Relaxed point defects in GaInN2 (R3m)

Each is one defect in a periodic cell, named by the atoms that it adds and removes. Nearby atoms may have rearranged, and its site needn't be the most stable one. Unless it was free, the lattice is the bulk crystal's, which may come from another functional.

In in place of one N atom (Ga16In17N31, charge -1, atomic moments summing to 0.7 μB), loosely relaxed in r2SCAN:
64
Lattice="6.7088 -3.8733 -5.5231 0 7.7467 -5.5231 6.7088 3.8733 5.5231" pbc="T T T"
Ga 6.707 3.874 -11.028
N 6.706 3.869 -9.103
In 5.035 2.899 -8.261
In 8.377 2.899 -8.262
In 6.706 5.799 -8.258
In 6.705 0.032 -8.239
In 3.395 5.783 -8.236
In 10.017 5.783 -8.237
N 6.707 -0.022 -6.106
N 5.05 2.923 -6.101
N 8.364 2.923 -6.102
N 3.332 5.819 -6.103
N 6.708 5.797 -6.098
N 10.082 5.82 -6.105
Ga 6.707 1.883 -5.57
Ga 4.988 4.87 -5.567
Ga 8.427 4.87 -5.566
Ga 5.113 -0.983 -5.48
Ga 8.301 -0.983 -5.481
Ga 3.385 1.955 -5.474
Ga 10.027 1.954 -5.474
Ga 1.698 4.908 -5.484
Ga 11.715 4.909 -5.485
Ga 3.301 7.69 -5.483
Ga 6.706 7.725 -5.477
Ga 10.111 7.69 -5.482
N 6.707 1.832 -3.678
N 4.946 4.893 -3.67
N 8.467 4.891 -3.67
N 5.045 -0.972 -3.559
N 8.366 -0.972 -3.56
N 3.365 1.944 -3.554
N 10.044 1.944 -3.554
N 1.677 4.846 -3.564
N 11.733 4.847 -3.565
N 3.337 7.732 -3.562
N 6.705 7.732 -3.556
N 10.073 7.732 -3.561
In 6.706 3.865 -3.231
In 5.039 0.975 -2.71
In 8.373 0.974 -2.707
In 3.362 3.875 -2.708
In 10.05 3.874 -2.706
In 5.027 6.773 -2.713
In 8.383 6.772 -2.714
In 6.708 3.846 -0.677
N 4.945 0.821 -0.553
N 1.656 0.96 -0.576
N 11.757 0.96 -0.576
N 3.155 3.89 -0.551
N 4.943 6.916 -0.553
N 8.467 6.913 -0.554
N 6.707 9.704 -0.581
N 8.468 0.82 -0.55
N 10.259 3.892 -0.549
Ga 4.696 2.743 0.048
Ga 8.716 2.743 0.049
Ga 6.702 6.153 0.064
N 4.964 2.869 1.987
N 8.446 2.868 1.989
N 6.704 5.863 1.988
In 6.705 1.942 2.748
In 5.026 4.836 2.755
In 8.383 4.836 2.755

In in place of one N atom (Ga16In17N31, charge -3, atomic moments summing to 0.7 μB), loosely relaxed in r2SCAN:
64
Lattice="6.7088 -3.8733 -5.5231 0 7.7467 -5.5231 6.7088 3.8733 5.5231" pbc="T T T"
In 6.706 3.898 -9.13
In 6.717 0.07 -8.292
In 3.403 5.77 -8.306
In 10.01 5.763 -8.302
N 6.713 0.002 -6.119
N 3.372 5.801 -6.122
N 10.057 5.802 -6.121
N 4.99 2.86 -5.925
N 8.441 2.86 -5.932
N 6.715 5.863 -5.905
Ga 5.036 -0.97 -5.526
Ga 8.382 -0.976 -5.52
Ga 3.325 1.912 -5.46
Ga 6.717 1.924 -5.483
Ga 10.097 1.913 -5.459
Ga 1.691 4.845 -5.519
Ga 5.033 4.826 -5.474
Ga 8.396 4.824 -5.481
Ga 11.738 4.85 -5.515
Ga 3.375 7.735 -5.528
Ga 10.051 7.738 -5.53
Ga 6.713 7.791 -5.453
N 4.994 -0.875 -3.61
N 8.392 -0.913 -3.599
N 3.334 1.943 -3.57
N 6.715 1.931 -3.559
N 10.078 1.936 -3.569
N 1.74 4.794 -3.602
N 8.388 4.827 -3.554
N 11.699 4.819 -3.593
N 3.501 7.726 -3.623
N 9.916 7.729 -3.626
N 6.707 7.762 -3.563
N 5.044 4.827 -3.547
In 5.008 1.025 -2.739
In 8.41 1 -2.74
In 3.378 3.844 -2.722
In 10.054 3.844 -2.731
In 6.718 3.858 -2.731
In 5.096 6.754 -2.718
In 8.319 6.753 -2.725
In 1.947 6.676 -2.568
In 6.677 -1.621 -2.503
In 11.456 6.691 -2.548
N 1.794 1.02 -0.706
N 11.628 1.025 -0.709
N 6.714 9.574 -0.698
N 5.052 0.979 -0.581
N 8.372 0.979 -0.581
N 3.366 3.877 -0.561
N 6.711 3.881 -0.56
N 10.054 3.881 -0.571
N 5.035 6.771 -0.558
N 8.39 6.767 -0.566
Ga 5.026 2.898 0.011
Ga 8.396 2.899 0.006
Ga 6.713 5.823 0.018
N 4.996 2.889 1.921
N 8.416 2.891 1.916
N 6.709 5.858 1.926
In 6.707 1.947 2.701
In 5.041 4.837 2.696
In 8.378 4.836 2.696
Ga 6.713 3.869 5.117
